Relaxed structures: amorphous Zr56Ta44 oxide

A learned potential made each cell by melting and quenching, and DFT then relaxed it at 0 K.

A cell of the glass, with its volume free (O71Ta14Zr18), relaxed in r2SCAN+rVV10:
103
Lattice="11.13 0 0 0 11.13 0 0 0 11.13" pbc="T T T"
Zr 2.123 8.925 0.086
O 9.088 3.009 0.306
O 3.731 4.843 0.257
O 10.657 0.593 0.617
Ta 1.942 5.668 0.613
Zr 7.622 6.578 0.638
Ta 6.696 0.043 0.831
O 5.958 4.09 0.799
Zr 9.684 9.702 0.898
O 3.255 2.002 1.105
O 3.088 7.221 1.073
O 0.445 9.136 1.097
Zr 10.184 4.566 1.178
O 3.503 9.694 1.293
Ta 7.434 2.952 1.422
O 5.762 6.807 1.426
O 8.316 8.201 1.501
O 8.139 4.943 1.575
O 0.222 2.93 1.893
O 0.654 5.774 1.958
O 8.666 0.077 2.091
O 6.408 1.513 2.121
O 6.195 9.691 2.077
Zr 4.606 5.138 2.182
Zr 4.533 8.391 2.213
O 2.658 4.456 2.401
Ta 10.302 1.403 2.457
Ta 3.432 2.381 2.948
O 8.71 2.592 2.877
O 4.93 3.439 3.189
O 10.042 4.796 3.223
O 9.619 9.259 3.32
O 0.283 0.235 3.428
O 3.956 0.729 3.533
O 4.186 6.606 3.531
Zr 7.662 9.22 3.496
O 1.817 8.502 3.604
Zr 0.835 4.397 3.754
O 7.274 4.651 4.015
O 4.312 8.997 4.196
O 10.716 2.472 4.31
O 2.091 2.686 4.281
O 6.942 7.531 4.323
Zr 0.151 9.275 4.39
Zr 9.07 3.776 4.783
O 1.774 6.024 4.766
Ta 2.98 7.549 4.785
O 6.736 10.577 4.765
Zr 4.573 10.791 5.138
Ta 6.612 5.874 5.248
O 10.622 7.669 5.308
Zr 0.892 1.276 5.516
O 5.055 4.813 5.52
O 10.82 4.709 5.6
O 8.519 2.091 5.795
O 2.616 0.159 5.915
O 10.953 10.642 5.952
O 5.432 1.27 6.211
O 8.185 5.216 6.264
O 1.967 8.617 6.253
Zr 7.483 0.585 6.383
O 3.829 6.946 6.387
Zr 0.44 6.364 6.483
O 4.47 9.775 6.907
O 8.465 10.107 6.976
O 0.78 2.437 7.057
Ta 4.107 5.245 7.197
O 6.162 6.362 7.189
O 3.673 3.245 7.298
O 2.135 5.212 7.329
Ta 2.716 9.862 7.552
Zr 10.219 9.894 7.823
Ta 5.027 2.078 7.907
O 11.081 7.972 7.863
O 6.966 1.506 8.23
O 5.821 4.076 8.215
Ta 7.619 5.512 8.17
O 1.009 10.779 8.296
O 10.989 5.492 8.394
Zr 1.082 3.738 8.548
O 3.914 0.663 8.572
O 8.423 3.911 8.686
O 8.709 6.912 8.674
O 9.698 0.4 8.992
O 4.079 5.701 9.096
O 2.801 8.981 9.184
O 10.652 2.675 9.398
Zr 8.642 2.112 9.491
Ta 10.559 7.076 9.526
O 2.055 2.237 9.685
Zr 0.43 0.9 9.878
O 4.739 2.647 9.915
O 6.725 5.747 10.009
O 10.157 8.936 9.977
Ta 5.171 4.532 10.113
O 1.162 7.051 10.501
Ta 3.504 1.124 10.558
O 0.928 4.489 10.717
O 2.075 11.033 10.748
O 7.927 10.283 10.913
O 5.068 0.09 11.002
O 7.186 1.768 10.965
O 9.652 6.205 11.051

A cell of the glass, with its volume free (O71Ta14Zr18), relaxed in r2SCAN+rVV10:
103
Lattice="10.905 0 0 0 10.905 0 0 0 10.905" pbc="T T T"
O 0.777 4.393 0.073
O 0.074 8.735 0.178
O 2.468 2.389 0.298
Zr 2.123 7.14 0.298
Zr 7.757 2.928 0.668
Ta 10.11 5.65 0.661
O 5.527 8.847 0.676
O 4.649 0.427 0.754
Ta 0.424 2.489 0.823
O 9.619 3.804 0.757
Ta 5.493 5.406 0.76
Ta 10.123 10.456 0.992
O 5.418 3.535 1.083
O 9.596 1.426 1.16
O 3.877 6.432 1.236
Ta 6.533 10.505 1.224
O 2.892 8.875 1.258
O 8.315 9.845 1.339
O 0.947 0.465 1.371
O 0.62 6.511 1.666
O 7.003 1.395 1.839
Zr 3.945 2.088 1.755
O 6.297 6.585 2.01
O 9.205 6.09 2.302
O 3.224 3.878 2.6
Zr 4.631 8.052 2.561
O 10.599 9.505 2.636
O 0.501 2.931 2.745
O 7.864 3.876 2.658
O 5.825 9.882 2.921
Zr 1.794 10.07 2.974
O 3.075 0.763 3.071
Zr 10.434 7.577 3.266
O 5.062 2.051 3.503
Zr 7.522 5.973 3.605
O 1.471 8.059 3.659
O 3.675 6.578 3.828
O 3.575 9.294 3.794
Zr 6.916 2.624 3.886
O 5.865 4.69 3.907
Ta 3.94 4.695 4.059
O 8.57 7.787 4.077
Zr 4.737 0.064 4.273
O 9.173 1.606 4.418
Ta 10.74 2.674 4.491
O 5.94 7.575 4.466
O 6.718 0.618 4.715
O 1.043 10.841 4.735
O 9.954 4.202 5.082
O 2.252 4.966 5.082
Zr 2.053 7.094 5.344
O 10.763 7.069 5.29
O 4.317 3.472 5.571
O 7.967 5.843 5.577
O 1.191 2.487 5.743
O 9.574 9.86 5.655
O 7.171 3.021 5.896
Zr 8.199 0.628 6.011
O 4.793 9.898 5.981
Zr 8.971 7.727 6.138
Ta 5.509 8.188 6.165
Ta 0.461 10.059 6.367
O 3.822 7.229 6.46
O 1.783 8.762 6.473
Zr 2.589 3.641 6.654
O 7.255 9.017 6.665
Zr 8.729 4.36 6.85
O 9.298 2.207 7.09
O 3.65 1.934 7.4
Zr 5.62 2.941 7.429
O 6.441 0.888 7.465
O 1.868 5.713 7.475
O 0.404 0.45 7.674
O 5.954 6.932 7.667
O 4.292 4.537 7.824
O 8.843 6.426 7.785
O 10.381 8.589 7.76
O 8.646 10.79 7.911
O 7.107 4.356 8.141
O 10.301 4.374 8.271
Zr 3.924 6.412 8.395
Ta 6.825 10.155 8.498
O 1.927 3.275 8.643
O 5.152 9.301 8.639
Ta 9.718 1.286 8.75
Ta 1.009 4.953 9.021
Zr 7.299 6.216 9.102
O 7.915 8.555 9.244
Ta 3.248 1.954 9.32
O 2.925 0.152 9.479
O 5.021 2.445 9.478
Ta 9.838 8.341 9.53
O 2.963 8.065 9.589
O 8.376 2.169 9.755
O 0.177 1.906 9.945
O 2.741 5.596 9.936
O 0.295 6.62 9.883
O 9.806 10.414 9.946
O 5.353 6.256 9.969
O 6.765 10.876 10.206
Zr 4.006 9.619 10.364
O 8.914 6.761 10.53
O 7.249 4.886 10.859

A cell of the glass, with its volume free (O71Ta14Zr18), relaxed in r2SCAN+rVV10:
103
Lattice="10.8029 0 0 0 10.8029 0 0 0 10.8029" pbc="T T T"
Ta 1.912 1.5 0.063
Zr 2.164 4.887 0.065
O 10.559 5.311 0.155
Ta 9.503 0.584 0.648
O 2.051 10.528 0.603
O 3.804 1.612 0.713
O 8.506 2.253 0.672
O 5.923 5.994 0.698
Ta 7.8 8.622 0.722
O 2.531 7.422 0.887
Zr 1.003 8.857 0.889
Ta 5.336 0.566 0.972
Zr 4.692 7.691 0.996
O 9.73 9.478 0.967
O 7.462 10.506 0.967
O 4.52 9.743 1.21
O 1.996 3.106 1.325
O 3.618 5.233 1.464
O 0.357 1.449 1.577
Zr 5.514 4.21 1.684
O 8.493 7.173 1.945
O 6.269 1.964 2.137
Zr 9.823 5.665 2.088
O 6.433 8.298 2.12
O 0.34 7.291 2.316
O 9.814 3.567 2.475
O 7.406 4.396 2.452
Ta 8.056 2.576 2.623
O 1.051 4.906 2.6
O 9.012 0.789 2.659
Zr 2.345 6.484 2.728
Ta 0.811 2.968 2.893
O 4.166 7.325 3.034
O 1.234 9.5 3.036
O 4.5 3.575 3.274
O 3.977 0.359 3.683
Zr 7.367 7.692 3.822
O 9.517 6.202 4.147
O 8.876 9.053 4.146
O 2.315 2.825 4.248
Zr 0.051 8.159 4.326
Zr 2.034 10.785 4.319
O 0.324 1.515 4.361
O 8.408 2.381 4.475
O 2.001 7.299 4.474
O 6.122 6.385 4.605
Zr 9.246 0.235 4.691
O 5.752 8.885 4.653
O 6.923 0.357 4.932
O 0.083 4.015 4.886
Ta 4.161 3.501 5.061
Ta 5.082 10.607 5.141
Zr 4.043 7.514 5.158
O 6.079 3.891 5.349
O 0.168 9.968 5.307
O 3.739 5.376 5.377
O 3.254 9.47 5.424
O 4.965 1.798 5.722
Zr 7.065 2.194 6.039
Ta 1.086 2.731 6.046
Ta 9.882 5.424 5.979
O 0.106 7.104 6.108
O 2.335 0.991 6.176
O 8.214 6.973 6.245
O 8.346 4.398 6.359
Zr 6.572 5.599 6.404
O 8.77 0.737 6.64
O 2.77 3.456 6.686
O 5.229 7.471 6.925
O 2.649 7.171 7.1
O 4.861 10.372 7.122
O 0.392 4.341 7.203
O 0.204 1.767 7.348
O 5.026 4.89 7.605
Zr 3.039 5.279 7.67
O 9.816 8.9 7.782
O 1.327 9.861 7.834
Ta 2.968 10.78 7.765
O 6.704 2.668 7.903
Zr 0.895 7.729 8.037
O 7.076 9.009 8.032
Zr 10.12 0.127 8.113
O 9.865 6.161 8.15
Ta 8.388 7.677 8.135
O 7.096 6.147 8.481
Ta 5.239 8.526 8.54
O 3.652 9.422 9.027
O 2.72 1.264 9.06
O 1.531 5.846 9.053
O 8.995 3.5 9.195
Ta 10.494 4.505 9.164
Zr 5.64 5.232 9.55
O 4.477 6.976 9.507
O 8.638 0.478 9.555
Zr 7.339 2.115 9.622
O 3.624 4.464 9.627
O 1.083 3.3 9.823
O 0.62 8.263 9.905
O 0.143 0.706 10.044
O 5.834 0.765 10.016
O 8.602 7.746 10.043
O 6.156 8.54 10.38
O 6.135 3.54 10.625
